Relaxed surfaces of Ba6CeO8 (Fm-3m)

Miller indices refer to the conventional cell with roughly a = 10.9 Å. A slab's termination, or an adsorbate's site, needn't be the most stable one. Unless it was free, the lattice is the bulk crystal's, which may come from another functional.

A (111) slab (24 Ba, 4 Ce and 32 O atoms), relaxed in r2SCAN:
60
Lattice="7.7189 0 0 0 13.3696 0 0 0 28.405" pbc="T T F"
Ba 5.809 1.433 8.213
Ba 2.12 7.769 8.2
Ba 0.294 11.3 8.166
O 0.318 9.162 9.3
O 6.222 12.527 9.373
O 4.088 2.077 9.637
O 2.07 5.969 9.723
O 7.484 1.956 9.837
O 3.601 8.639 9.843
O 1.572 12.225 9.899
O 5.502 5.673 10.189
Ba 1.915 3.385 10.543
Ba 5.632 9.958 10.807
Ba 3.722 13.292 10.962
Ce 7.685 0.031 11.092
Ce 3.858 6.657 11.112
Ba 7.614 6.68 11.068
Ba 5.641 3.348 11.362
Ba 1.789 9.922 11.421
O 1.635 0.927 12.235
O 5.488 7.798 12.303
O 7.56 11.53 12.346
O 3.671 4.789 12.362
O 6.136 0.822 12.461
O 0.081 4.495 12.583
O 2.34 7.558 12.576
O 3.932 11.097 12.587
Ba 0.218 2.275 14.135
Ba 1.98 5.49 14.111
Ba 5.809 12.201 14.117
Ba 5.839 5.651 14.294
Ba 4.078 8.866 14.27
Ba 1.949 12.31 14.288
O 0.072 0.045 15.818
O 6.199 3.584 15.829
O 3.94 6.646 15.822
O 2.276 10.319 15.944
O 7.531 6.352 16.043
O 1.629 3.344 16.102
O 3.7 12.981 16.059
O 5.495 10.214 16.17
Ba 5.648 1.22 16.984
Ba 1.782 7.793 17.043
Ba 3.754 4.461 17.337
Ce 7.717 4.485 17.293
Ce 3.826 11.11 17.313
Ba 7.582 11.218 17.443
Ba 1.773 1.183 17.598
Ba 5.775 7.756 17.862
O 1.643 5.468 18.216
O 5.432 12.286 18.506
O 7.46 2.502 18.562
O 3.624 9.186 18.567
O 5.93 5.173 18.682
O 0.228 9.064 18.768
O 2.362 11.984 19.032
O 4.178 1.979 19.105
Ba 5.979 3.372 20.205
Ba 1.95 9.708 20.192
Ba 4.154 13.211 20.239
